Relaxed structures from a DFT study of these cases:
- Al on In's site with added H near the interface of amorphous Al2O3 on bixbyite In2O3(001)
- Al on In's site near the interface of amorphous Al2O3 on bixbyite In2O3(001)

They can include metastable forms and reference structures, such as a clean host or a free molecule. Learned potentials proposed many of the starting structures, and made any amorphous part.

A periodic cell (Al45In47O138, charge -1, net moment 1 μB), relaxed in r2SCAN:
230
Lattice="10.1571 0 0 0 10.1571 0 0 0 26.5713" pbc="T T T"
O 6.48 4.027 0.118
O 1.947 4.504 0.234
O 3.876 9.475 0.333
In 2.672 7.771 0.949
In 7.867 2.695 1.122
In 0.086 4.956 1.084
In 7.603 7.759 1.141
In 0.208 9.838 1.068
In 2.703 2.795 1.233
In 5.281 0.574 1.253
In 5.352 5.438 1.263
O 9.309 1.248 2.094
O 1.196 6.444 2.132
O 6.308 9.101 2.13
O 4.195 4.038 2.226
O 4.006 6.798 2.325
O 1.718 9.175 2.405
O 3.655 1.345 2.542
O 8.731 4.143 2.479
O 6.794 6.347 2.522
O 9.073 8.664 2.459
O 6.497 1.748 2.622
O 1.36 3.647 2.667
In 7.824 0.13 3.335
In 2.653 5.255 3.325
In 9.972 2.686 3.691
In 0.476 7.769 3.657
In 5.511 7.771 3.677
In 4.911 2.687 3.774
In 2.654 0.167 3.999
In 7.788 5.237 4.069
O 1.344 1.722 4.841
O 6.437 3.692 4.839
O 9.099 6.826 4.814
O 3.993 8.737 4.761
O 8.738 1.283 4.881
O 3.649 4.151 4.914
O 1.722 6.368 4.885
O 6.783 9.204 4.86
O 6.314 6.452 5.243
O 1.237 9.126 5.213
O 4.089 1.35 5.284
O 9.206 4.045 5.264
In 0.148 0.514 6.244
In 2.675 2.721 6.246
In 7.772 2.712 6.246
In 0.151 5.6 6.239
In 2.663 7.793 6.228
In 7.75 7.796 6.225
In 5.222 9.983 6.219
In 5.212 4.918 6.256
O 6.332 1.378 7.196
O 1.25 4.062 7.239
O 4.09 6.456 7.215
O 9.176 9.142 7.202
O 1.702 1.304 7.604
O 6.796 4.144 7.583
O 8.726 6.376 7.579
O 6.408 8.766 7.641
O 3.634 9.226 7.553
O 9.107 1.762 7.675
O 4.015 3.683 7.692
O 1.331 6.834 7.663
In 7.748 0.188 8.43
In 2.663 5.254 8.461
In 0.483 2.727 8.809
In 5.567 2.717 8.79
In 4.858 7.812 8.76
In 9.943 7.802 8.781
In 2.669 0.185 9.116
In 7.765 5.266 9.119
O 4.004 1.753 9.94
O 6.407 6.847 9.873
O 1.316 8.782 9.901
O 6.794 1.312 9.967
O 9.106 3.688 9.975
O 1.688 4.154 10.036
O 3.623 6.4 9.98
O 8.714 9.231 9.972
O 6.367 4.082 10.335
O 4.084 9.167 10.331
O 1.242 1.38 10.39
O 9.183 6.455 10.374
In 5.196 0.548 11.321
In 5.229 5.617 11.274
In 2.666 7.839 11.299
In 7.725 7.805 11.306
In 0.1 10.019 11.334
In 2.67 2.695 11.368
In 7.767 2.76 11.35
In 0.097 4.899 11.392
O 4.126 4.05 12.179
O 6.285 9.141 12.245
O 9.167 1.431 12.399
O 1.25 6.432 12.352
O 6.412 1.812 12.638
O 6.814 6.293 12.632
O 4.039 6.905 12.69
O 9.075 8.786 12.693
O 1.658 9.182 12.665
O 1.333 3.661 12.813
O 3.643 1.334 12.858
O 8.699 4.278 12.896
In 2.757 5.284 13.381
In 7.646 0.165 13.501
In 0.33 7.673 13.797
In 4.97 2.761 13.887
In 5.507 7.807 13.895
In 10.012 2.696 13.963
Al 7.653 5.404 13.976
In 2.592 0.036 14.246
O 8.813 6.645 14.721
O 3.929 4.339 14.816
O 6.814 3.816 14.881
O 7.02 8.893 14.871
O 4.274 9.204 14.952
O 1.125 1.332 15.071
O 8.746 0.998 15.178
O 6.308 6.248 15.204
O 2.194 6.272 15.235
O 6.045 1.435 15.26
O 1.107 8.804 15.421
Al 7.609 2.301 15.751
O 9.157 3.504 15.752
Al 7.928 7.818 15.865
Al 4.932 0.302 16.035
Al 10.131 0.07 16.055
O 3.477 1.312 16.237
Al 6.073 4.817 16.182
O 1.581 3.837 16.315
Al 3.056 4.913 16.271
Al 1.61 7.211 16.649
Al 1.936 2.054 16.676
Al 10.135 4.598 16.754
O 9.122 8.888 16.823
O 4.701 4.146 17.099
O 0.063 6.359 17.081
O 7.473 4.88 17.395
O 7.027 7.565 17.369
O 0.67 0.995 17.492
O 7.372 2.098 17.539
O 5.607 9.925 17.551
O 2.808 6.059 17.652
O 1.407 8.405 18.012
Al 9.805 8.123 18.334
O 2.463 2.804 18.419
Al 8.016 3.481 18.439
O 9.783 3.931 18.425
Al 7.558 6.301 18.432
Al 4.204 3.208 18.504
Al 5.85 8.323 18.548
Al 6.557 0.842 18.657
O 4.135 7.979 18.919
Al 0.761 0.673 19.24
Al 2.582 8.674 19.302
O 5.039 1.827 19.355
Al 1.132 3.559 19.388
Al 3.376 6.199 19.383
O 6.206 6.621 19.449
O 8.905 6.929 19.435
O 4.301 4.556 19.637
O 6.819 9.432 19.576
O 9.712 9.528 19.564
O 2.467 0.231 19.71
O 6.939 3.93 19.73
O 7.747 1.466 20.028
O 0.345 2.14 20.169
O 1.922 4.843 20.296
O 2.124 7.301 20.291
Al 5.937 5.317 20.614
Al 8.228 9.831 20.646
Al 3.946 1 20.739
Al 6.484 2.568 20.9
O 4.287 6.256 21.209
Al 8.568 6.771 21.248
Al 3.675 4.228 21.396
Al 9.254 2.249 21.525
O 3.096 2.457 21.48
Al 1.675 6.158 21.644
O 5.544 1.214 21.713
O 7.315 5.667 21.746
O 5.439 3.935 21.782
O 7.895 8.362 21.777
O 3.742 9.495 21.754
O 9.171 0.521 21.999
O 10.059 6.108 21.985
O 7.756 2.933 22.099
Al 3.992 7.719 22.183
O 0.148 3.384 22.459
O 2.514 4.658 22.712
Al 1.823 2.843 22.798
O 1.491 0.965 22.923
O 2.402 7.352 22.853
Al 6.941 4.222 23.085
Al 2.939 10.155 23.185
Al 6.948 8.289 23.33
Al 0.004 0.077 23.39
Al 9.957 4.94 23.387
Al 5.737 1.186 23.462
O 5.226 7.737 23.471
O 0.112 8.572 23.939
O 6.907 10.02 23.965
O 4.112 0.927 24.103
O 6.169 2.727 24.157
O 8.436 4.66 24.163
O 6.128 5.387 24.16
O 7.956 7.37 24.419
O 0.857 5.868 24.535
Al 1.761 7.706 24.537
O 1.638 3.14 24.575
O 2.504 9.354 24.64
O 9.489 1.06 24.764
Al 4.832 6.347 24.885
Al 2.328 4.858 25.118
O 4.11 4.576 25.285
Al 7.493 5.793 25.257
Al 7.925 0.356 25.369
O 3.14 6.807 25.428
Al 9.451 7.773 25.386
Al 0.464 2.252 25.572
Al 5.273 3.268 25.573
Al 3.232 0.477 25.74
O 6.024 6.731 26.276
O 0.885 8.069 26.304
O 8.614 9.15 26.293
O 4.221 2.008 26.421
O 1.595 1.17 26.511
O 6.941 1.176 26.509
O 8.794 6.343 26.531
O 9.582 3.223 26.553

A periodic cell (Al45In47O138), relaxed in r2SCAN:
230
Lattice="10.1571 0 0 0 10.1571 0 0 0 26.5713" pbc="T T T"
O 9.58 3.161 0.004
O 6.549 3.982 0.152
O 1.954 4.516 0.192
O 3.865 9.407 0.333
In 2.646 7.711 0.917
In 0.091 4.928 1.025
In 7.584 7.704 1.136
In 0.203 9.786 1.077
In 7.876 2.653 1.155
In 2.707 2.791 1.181
In 5.293 5.379 1.176
In 5.26 0.525 1.26
O 9.306 1.201 2.119
O 1.174 6.401 2.133
O 6.3 9.061 2.136
O 4.189 4 2.235
O 3.982 6.754 2.3
O 1.71 9.121 2.418
O 3.64 1.316 2.538
O 8.754 4.119 2.489
O 6.749 6.288 2.503
O 9.056 8.616 2.467
O 6.486 1.7 2.644
O 1.371 3.602 2.646
In 7.817 0.091 3.333
In 2.639 5.218 3.301
In 0.472 7.732 3.649
In 5.493 7.721 3.647
In 9.976 2.665 3.678
In 4.899 2.657 3.762
In 2.644 0.139 3.982
In 7.776 5.21 4.043
O 1.339 1.701 4.843
O 6.426 3.668 4.837
O 9.091 6.798 4.813
O 3.993 8.704 4.751
O 8.732 1.259 4.882
O 3.639 4.13 4.915
O 1.72 6.338 4.883
O 6.775 9.17 4.857
O 6.306 6.427 5.237
O 1.234 9.103 5.216
O 4.077 1.322 5.283
O 9.199 4.025 5.267
In 0.144 0.499 6.232
In 2.671 2.704 6.235
In 7.768 2.694 6.231
In 5.205 4.895 6.241
In 0.143 5.582 6.23
In 2.66 7.771 6.214
In 7.741 7.774 6.212
In 5.22 9.958 6.199
O 6.326 1.361 7.181
O 1.25 4.052 7.239
O 4.087 6.437 7.213
O 9.168 9.128 7.191
O 3.63 9.209 7.544
O 1.697 1.295 7.6
O 6.794 4.132 7.582
O 8.721 6.368 7.574
O 6.404 8.751 7.634
O 9.105 1.751 7.67
O 4.011 3.669 7.687
O 1.326 6.821 7.658
In 7.746 0.176 8.412
In 2.664 5.247 8.455
In 4.853 7.799 8.749
In 0.479 2.722 8.799
In 5.572 2.714 8.776
In 9.941 7.8 8.769
In 2.67 0.184 9.104
In 7.755 5.268 9.113
O 6.802 1.319 9.94
O 4.005 1.762 9.937
O 6.405 6.85 9.867
O 1.316 8.786 9.886
O 9.108 3.699 9.959
O 1.687 4.156 10.035
O 3.622 6.392 9.985
O 8.719 9.235 9.962
O 6.353 4.084 10.341
O 4.083 9.166 10.312
O 1.244 1.385 10.378
O 9.182 6.458 10.356
In 5.209 0.54 11.284
In 7.782 2.77 11.336
In 5.238 5.636 11.289
In 7.735 7.81 11.303
In 2.66 7.853 11.295
In 0.108 10.024 11.333
In 2.658 2.708 11.362
In 0.095 4.916 11.389
O 4.117 4.074 12.236
O 6.297 9.155 12.222
O 1.238 6.461 12.338
O 9.188 1.455 12.386
O 6.422 1.795 12.592
O 6.828 6.313 12.62
O 4.034 6.926 12.69
O 9.088 8.79 12.687
O 1.666 9.203 12.659
O 3.618 1.349 12.83
O 1.358 3.697 12.826
O 8.707 4.307 12.874
In 2.736 5.334 13.399
In 7.678 0.19 13.489
In 4.964 2.74 13.789
In 0.334 7.682 13.824
In 5.492 7.877 13.885
In 10.008 2.749 13.98
Al 7.651 5.432 13.988
In 2.539 0.087 14.266
O 6.758 3.885 14.788
O 8.8 6.665 14.754
O 7.027 8.93 14.842
O 4.003 4.491 14.893
O 4.267 9.299 14.927
O 1.082 1.383 15.086
O 8.699 1.053 15.176
O 6 1.556 15.241
O 2.093 6.302 15.216
O 6.228 6.297 15.162
O 1.095 8.86 15.414
O 9.124 3.557 15.706
Al 7.593 2.406 15.757
Al 5.59 4.807 15.785
Al 7.93 7.874 15.86
Al 4.883 0.429 16.003
Al 10.093 0.135 16.077
O 3.41 1.394 16.221
Al 2.929 4.969 16.334
O 1.49 3.915 16.368
Al 1.872 2.142 16.733
Al 1.633 7.301 16.661
O 9.097 8.933 16.814
Al 9.887 4.71 16.886
O 4.68 4.155 17.151
O 0.107 6.468 17.188
O 6.984 7.599 17.323
O 7.912 4.937 17.426
O 0.624 1.047 17.519
O 7.391 2.178 17.534
O 5.66 10.063 17.458
O 2.975 6.231 17.594
O 1.387 8.516 17.983
Al 9.779 8.102 18.308
Al 7.438 6.292 18.381
Al 5.866 8.51 18.38
O 2.446 2.844 18.468
Al 8.076 3.504 18.512
O 9.866 3.897 18.547
Al 6.577 0.932 18.634
Al 4.187 3.239 18.562
O 4.199 8.213 18.853
O 5.908 6.434 19.202
Al 2.586 8.722 19.24
Al 0.737 0.669 19.264
Al 3.863 6.402 19.272
O 5.026 1.833 19.363
O 8.734 6.995 19.422
Al 1.164 3.535 19.541
O 6.83 9.468 19.504
O 9.7 9.509 19.582
O 2.45 0.246 19.726
O 6.875 3.932 19.697
O 4.191 4.563 19.716
O 7.735 1.489 20
O 2.241 7.237 20.101
O 0.355 2.099 20.259
Al 5.898 5.273 20.611
Al 8.204 9.868 20.631
Al 3.951 0.988 20.746
O 1.851 4.698 20.691
Al 6.495 2.566 20.903
O 4.41 6.352 21.194
Al 8.493 6.83 21.223
Al 1.564 6.318 21.427
O 3.095 2.398 21.515
Al 3.625 4.195 21.501
Al 9.327 2.264 21.634
O 5.571 1.196 21.718
O 7.262 5.711 21.686
O 5.443 3.915 21.79
O 7.821 8.408 21.77
O 3.742 9.478 21.759
O 10.003 6.176 21.923
O 9.133 0.526 22.03
O 7.796 2.981 22.07
Al 4.008 7.717 22.209
O 0.226 3.385 22.574
O 2.364 7.288 22.738
O 1.466 0.918 22.947
Al 1.907 2.781 22.931
Al 6.915 4.216 23.075
O 2.851 4.412 23.109
Al 2.926 10.133 23.177
Al 9.952 4.977 23.343
Al 6.918 8.304 23.343
Al 10.137 0.036 23.397
Al 5.713 1.174 23.47
O 5.206 7.748 23.526
O 0.11 8.527 23.927
O 6.877 10.015 23.995
O 4.086 0.907 24.108
O 8.425 4.689 24.113
O 6.168 2.712 24.163
O 6.106 5.377 24.152
O 7.946 7.377 24.41
O 0.891 5.823 24.474
Al 1.751 7.618 24.471
O 2.519 9.27 24.606
O 1.69 2.98 24.704
O 9.469 1.002 24.786
Al 4.852 6.357 24.904
Al 2.428 4.757 25.024
Al 7.495 5.793 25.23
O 3.145 6.756 25.344
Al 7.901 0.325 25.393
Al 9.446 7.761 25.385
Al 0.448 2.161 25.614
Al 5.334 3.205 25.635
O 4.222 4.588 25.583
Al 3.213 0.405 25.736
O 6.059 6.732 26.279
O 0.881 8.024 26.297
O 8.604 9.119 26.315
O 4.226 1.942 26.434
O 6.921 1.151 26.533
O 8.802 6.315 26.508
O 1.573 1.066 26.558

A periodic cell (Al45In47O138), relaxed in r2SCAN:
230
Lattice="10.1571 0 0 0 10.1571 0 0 0 26.5713" pbc="T T T"
O 6.484 4.023 0.132
O 1.965 4.514 0.263
O 3.885 9.479 0.348
In 2.684 7.773 0.95
In 7.881 2.696 1.121
In 0.092 4.962 1.085
In 7.61 7.761 1.141
In 0.22 9.837 1.067
In 2.713 2.791 1.238
In 5.296 0.578 1.252
In 5.358 5.438 1.263
O 9.323 1.247 2.1
O 1.206 6.442 2.143
O 6.318 9.102 2.138
O 4.206 4.04 2.236
O 4.016 6.799 2.337
O 1.728 9.176 2.415
O 8.745 4.14 2.486
O 6.803 6.346 2.529
O 9.083 8.664 2.469
O 3.669 1.345 2.552
O 6.51 1.746 2.63
O 1.376 3.641 2.682
In 7.836 0.129 3.333
In 2.664 5.252 3.323
In 9.984 2.682 3.692
In 0.492 7.771 3.658
In 5.529 7.768 3.678
In 4.925 2.686 3.775
In 2.671 0.163 4.002
In 7.802 5.235 4.071
O 1.358 1.716 4.845
O 6.452 3.687 4.84
O 9.117 6.822 4.813
O 4.013 8.732 4.766
O 8.752 1.28 4.88
O 3.665 4.148 4.917
O 1.741 6.367 4.889
O 6.801 9.199 4.864
O 6.33 6.448 5.247
O 1.259 9.121 5.22
O 4.107 1.343 5.289
O 9.219 4.043 5.27
In 0.165 0.511 6.242
In 2.694 2.717 6.244
In 7.787 2.707 6.246
In 0.171 5.598 6.238
In 2.685 7.787 6.231
In 7.768 7.792 6.225
In 5.24 9.975 6.224
In 5.231 4.909 6.257
O 6.35 1.37 7.196
O 1.276 4.062 7.227
O 4.112 6.449 7.214
O 9.194 9.138 7.194
O 1.724 1.297 7.6
O 6.814 4.138 7.578
O 8.745 6.374 7.569
O 6.426 8.758 7.642
O 3.657 9.215 7.556
O 9.127 1.751 7.664
O 4.036 3.673 7.689
O 1.352 6.83 7.662
In 7.765 0.182 8.433
In 2.695 5.254 8.464
In 0.503 2.726 8.793
In 5.583 2.712 8.797
In 4.887 7.796 8.772
In 9.969 7.806 8.778
In 2.692 0.179 9.116
In 7.785 5.264 9.112
O 4.02 1.744 9.945
O 9.12 3.682 9.932
O 6.441 6.839 9.879
O 1.348 8.782 9.898
O 6.807 1.308 9.965
O 1.712 4.145 10.01
O 3.666 6.388 9.984
O 8.74 9.229 9.96
O 6.378 4.081 10.321
O 9.219 6.454 10.342
O 4.111 9.162 10.324
O 1.258 1.383 10.372
In 5.21 0.537 11.335
In 7.774 2.77 11.346
In 5.3 5.614 11.327
In 2.712 7.832 11.303
In 7.768 7.788 11.32
In 0.13 10.036 11.326
In 2.676 2.692 11.369
In 0.122 4.899 11.353
O 4.144 4.037 12.176
O 6.304 9.123 12.239
O 1.276 6.446 12.317
O 9.175 1.441 12.402
O 6.419 1.805 12.644
O 6.925 6.311 12.674
O 4.085 6.872 12.694
O 9.122 8.819 12.663
O 1.703 9.193 12.658
O 1.327 3.671 12.775
O 8.668 4.281 12.761
O 3.626 1.317 12.858
In 7.677 0.142 13.447
In 2.747 5.279 13.369
In 0.416 7.726 13.782
In 4.94 2.744 13.872
In 5.584 7.719 13.925
In 9.937 2.799 13.968
Al 7.94 5.411 14.098
In 2.572 0.057 14.284
O 8.885 6.878 14.702
O 3.881 4.321 14.81
O 7.018 8.926 14.884
O 6.732 3.514 15.04
O 4.169 8.986 14.998
O 1.035 1.408 15.06
O 8.67 1.126 15.215
O 5.79 1.185 15.193
O 6.44 6.068 15.155
O 2.126 6.291 15.222
O 9.224 4.314 15.271
O 1.104 8.889 15.432
Al 7.221 1.968 15.786
Al 8.005 7.935 15.894
Al 4.766 0.092 16.085
Al 10.112 0.151 16.072
O 3.327 1.137 16.229
Al 6.113 4.707 16.195
O 1.557 3.861 16.329
Al 3.041 4.922 16.268
Al 1.658 7.305 16.64
Al 1.893 2.076 16.683
Al 0.005 4.784 16.669
O 9.123 8.995 16.865
O 4.679 4.116 17.096
O 0.076 6.514 17.144
O 7.047 7.554 17.336
O 7.478 4.842 17.405
O 0.621 1.055 17.51
O 7.288 2.037 17.553
O 2.817 6.096 17.623
O 5.558 9.869 17.586
O 1.453 8.483 18.014
O 9.771 3.915 18.272
Al 9.848 8.121 18.332
O 2.46 2.798 18.4
Al 8.004 3.441 18.415
Al 7.587 6.29 18.403
Al 4.193 3.205 18.522
Al 5.854 8.27 18.567
Al 6.502 0.792 18.709
O 4.136 7.962 18.954
Al 0.753 0.689 19.25
Al 1.101 3.584 19.313
Al 2.599 8.7 19.335
O 5.007 1.805 19.361
Al 3.338 6.195 19.381
O 6.219 6.588 19.413
O 8.907 6.932 19.437
O 4.29 4.553 19.644
O 6.819 9.387 19.589
O 9.728 9.525 19.579
O 2.458 0.258 19.74
O 6.942 3.896 19.725
O 7.719 1.433 20.029
O 0.31 2.187 20.14
O 1.878 4.876 20.224
O 2.109 7.319 20.297
Al 5.947 5.306 20.598
Al 8.238 9.82 20.647
Al 3.935 1.008 20.756
Al 6.498 2.556 20.913
O 4.291 6.248 21.212
Al 8.573 6.771 21.245
Al 3.7 4.233 21.409
Al 9.274 2.259 21.544
O 3.104 2.47 21.495
Al 1.667 6.158 21.631
O 5.542 1.216 21.723
O 7.317 5.664 21.737
O 5.455 3.934 21.785
O 7.907 8.361 21.79
O 3.743 9.492 21.762
O 9.19 0.527 21.997
O 10.059 6.109 21.996
O 7.768 2.931 22.104
Al 3.996 7.712 22.185
O 0.156 3.382 22.486
O 2.496 4.67 22.671
Al 1.835 2.854 22.803
O 1.504 0.972 22.939
O 2.408 7.346 22.859
Al 6.952 4.229 23.083
Al 2.948 10.152 23.196
Al 6.955 8.289 23.337
Al 0.015 0.079 23.392
Al 9.969 4.946 23.397
Al 5.744 1.186 23.47
O 5.231 7.735 23.48
O 0.123 8.575 23.952
O 6.916 10.02 23.973
O 4.122 0.923 24.117
O 6.178 2.727 24.164
O 8.446 4.665 24.168
O 6.138 5.387 24.169
O 7.962 7.376 24.435
Al 1.77 7.706 24.537
O 1.661 3.155 24.588
O 0.867 5.873 24.556
O 2.513 9.352 24.654
O 9.502 1.06 24.773
Al 4.842 6.357 24.886
Al 2.335 4.87 25.149
O 4.116 4.584 25.289
Al 7.505 5.796 25.259
Al 7.936 0.357 25.372
O 3.148 6.813 25.449
Al 9.462 7.776 25.393
Al 0.478 2.256 25.57
Al 5.28 3.274 25.573
Al 3.243 0.476 25.746
O 6.033 6.734 26.288
O 0.891 8.077 26.325
O 8.624 9.152 26.306
O 4.231 2.012 26.432
O 1.605 1.175 26.523
O 6.957 1.173 26.522
O 8.803 6.343 26.544
O 9.6 3.226 26.561

A periodic cell (Al45In47O138, charge +1, net moment 1 μB), relaxed in r2SCAN:
230
Lattice="10.1571 0 0 0 10.1571 0 0 0 26.5713" pbc="T T T"
O 6.686 4.101 0.067
O 2.107 4.518 0.152
O 3.893 9.337 0.326
In 0.182 4.932 1.01
In 2.626 7.713 0.982
In 0.212 9.785 1.075
In 7.95 2.696 1.175
In 2.752 2.759 1.187
In 5.307 5.395 1.179
In 7.625 7.705 1.182
In 5.259 0.488 1.303
O 9.324 1.215 2.089
O 1.211 6.398 2.128
O 6.332 9.065 2.145
O 4.257 3.968 2.203
O 4.001 6.741 2.314
O 1.722 9.13 2.421
O 8.815 4.142 2.487
O 6.766 6.279 2.504
O 9.092 8.628 2.476
O 3.667 1.297 2.556
O 6.525 1.709 2.599
O 1.407 3.613 2.601
In 2.687 5.206 3.322
In 7.851 0.104 3.354
In 10.025 2.679 3.693
In 0.502 7.733 3.676
In 5.528 7.713 3.679
In 4.947 2.649 3.776
In 2.677 0.133 4.015
In 7.816 5.209 4.058
O 1.381 1.709 4.837
O 6.475 3.657 4.832
O 9.124 6.797 4.811
O 4.023 8.698 4.753
O 8.779 1.268 4.87
O 3.687 4.119 4.899
O 1.756 6.338 4.875
O 6.808 9.167 4.857
O 6.35 6.419 5.239
O 1.271 9.102 5.222
O 4.123 1.316 5.285
O 9.243 4.025 5.264
In 0.183 0.499 6.249
In 0.183 5.578 6.248
In 2.703 7.765 6.235
In 7.782 7.771 6.231
In 5.259 9.954 6.226
In 2.717 2.699 6.252
In 7.811 2.692 6.25
In 5.252 4.888 6.258
O 6.371 1.355 7.19
O 1.301 4.049 7.232
O 4.134 6.433 7.212
O 9.207 9.124 7.188
O 1.744 1.286 7.596
O 6.838 4.128 7.579
O 8.763 6.361 7.572
O 6.443 8.742 7.639
O 3.674 9.202 7.551
O 9.15 1.741 7.665
O 4.06 3.661 7.681
O 1.368 6.815 7.659
In 7.784 0.168 8.436
In 2.718 5.245 8.47
In 0.522 2.721 8.801
In 5.61 2.707 8.798
In 4.905 7.79 8.777
In 9.986 7.799 8.781
In 2.717 0.182 9.117
In 7.804 5.26 9.122
O 9.15 3.691 9.94
O 6.465 6.84 9.886
O 1.368 8.783 9.887
O 6.835 1.31 9.958
O 4.042 1.758 9.955
O 1.734 4.147 10.024
O 3.687 6.386 9.989
O 8.76 9.218 9.962
O 6.391 4.079 10.332
O 4.131 9.17 10.32
O 1.284 1.386 10.372
O 9.242 6.451 10.352
In 5.238 0.544 11.327
In 7.814 2.774 11.341
In 5.323 5.629 11.334
In 2.721 7.846 11.301
In 7.793 7.771 11.341
In 0.149 10.032 11.319
In 2.692 2.704 11.38
In 0.158 4.912 11.375
O 4.15 4.074 12.222
O 6.335 9.134 12.222
O 1.306 6.463 12.33
O 9.218 1.448 12.392
O 6.45 1.815 12.628
O 6.924 6.279 12.696
O 4.099 6.914 12.69
O 9.138 8.82 12.67
O 1.714 9.213 12.655
O 1.398 3.704 12.826
O 8.727 4.274 12.786
O 3.648 1.364 12.871
In 7.717 0.168 13.438
In 2.792 5.333 13.417
In 4.984 2.82 13.816
In 0.418 7.727 13.797
In 5.582 7.785 13.899
In 9.984 2.806 13.972
Al 7.936 5.351 14.138
In 2.56 0.1 14.275
O 8.909 6.829 14.705
O 6.803 3.696 14.924
O 4.17 4.596 14.882
O 7.016 8.983 14.861
O 4.205 9.116 14.97
O 1.044 1.424 15.087
O 8.675 1.175 15.197
O 5.811 1.389 15.203
O 2.117 6.302 15.236
O 6.499 6.251 15.23
O 9.272 4.248 15.354
O 1.125 8.907 15.428
Al 7.291 2.135 15.75
Al 7.91 7.866 15.835
Al 4.787 0.251 16.033
Al 10.089 0.152 16.076
Al 5.948 4.793 16.072
O 3.332 1.23 16.268
Al 3.112 4.999 16.31
O 1.654 3.912 16.353
Al 1.693 7.368 16.639
Al 1.876 2.11 16.729
Al 0.071 4.8 16.708
O 9.086 8.953 16.799
O 4.653 4.11 17.154
O 0.159 6.519 17.199
O 7.385 4.894 17.343
O 6.975 7.649 17.349
O 0.573 1.083 17.519
O 7.328 2.137 17.526
O 5.619 10.034 17.504
O 3.027 6.267 17.589
O 1.388 8.556 17.986
O 9.778 3.982 18.33
Al 9.777 8.1 18.274
Al 7.984 3.56 18.383
Al 7.36 6.305 18.367
Al 5.831 8.489 18.441
O 2.387 2.83 18.484
Al 4.124 3.235 18.573
Al 6.525 0.905 18.676
O 4.158 8.247 18.935
O 5.866 6.491 19.246
Al 0.682 0.697 19.256
Al 3.811 6.426 19.285
Al 2.535 8.749 19.282
O 4.987 1.848 19.377
Al 1.057 3.583 19.448
O 8.703 6.928 19.397
O 6.789 9.451 19.556
O 9.672 9.504 19.573
O 6.904 3.956 19.714
O 4.16 4.574 19.711
O 2.383 0.277 19.762
O 7.686 1.469 20.021
O 2.184 7.244 20.115
O 0.239 2.172 20.189
O 1.766 4.698 20.635
Al 5.856 5.278 20.613
Al 8.19 9.864 20.628
Al 3.897 1 20.749
Al 6.464 2.569 20.89
O 4.345 6.329 21.216
Al 8.448 6.796 21.207
Al 1.501 6.298 21.427
O 3.052 2.41 21.524
Al 3.576 4.207 21.475
Al 9.262 2.283 21.611
O 5.523 1.196 21.71
O 5.397 3.913 21.782
O 7.172 5.743 21.75
O 7.851 8.397 21.77
O 3.692 9.48 21.757
O 9.94 6.142 21.937
O 9.12 0.541 22.022
O 7.745 2.999 22.071
Al 3.941 7.725 22.178
O 0.166 3.369 22.6
O 2.301 7.29 22.732
Al 1.86 2.78 22.909
O 1.447 0.906 22.97
Al 6.821 4.205 23.08
O 2.787 4.442 23.068
Al 2.901 10.119 23.193
Al 6.961 8.316 23.327
Al 10.105 0.039 23.396
Al 5.695 1.15 23.445
Al 9.865 4.959 23.367
O 5.211 7.816 23.474
O 0.049 8.528 23.947
O 6.889 10.019 23.992
O 4.09 0.857 24.131
O 6.167 2.687 24.13
O 8.308 4.691 24.125
O 5.907 5.323 24.251
O 0.837 5.793 24.487
O 7.859 7.319 24.451
Al 1.706 7.582 24.473
O 2.525 9.212 24.61
O 1.714 2.975 24.686
O 9.467 1.019 24.797
Al 2.452 4.754 24.934
Al 4.901 6.655 24.859
O 3.171 6.638 25.24
Al 7.888 0.377 25.391
Al 7.419 5.685 25.36
Al 9.383 7.747 25.39
Al 0.487 2.149 25.599
O 4.277 4.352 25.588
Al 3.229 0.347 25.744
Al 5.524 2.991 25.731
O 6.012 6.787 26.302
O 0.874 7.983 26.287
O 8.564 9.153 26.322
O 6.866 1.341 26.428
O 1.603 1.042 26.544
O 4.263 1.859 26.478
O 8.786 6.31 26.538
O 9.658 3.193 26.564
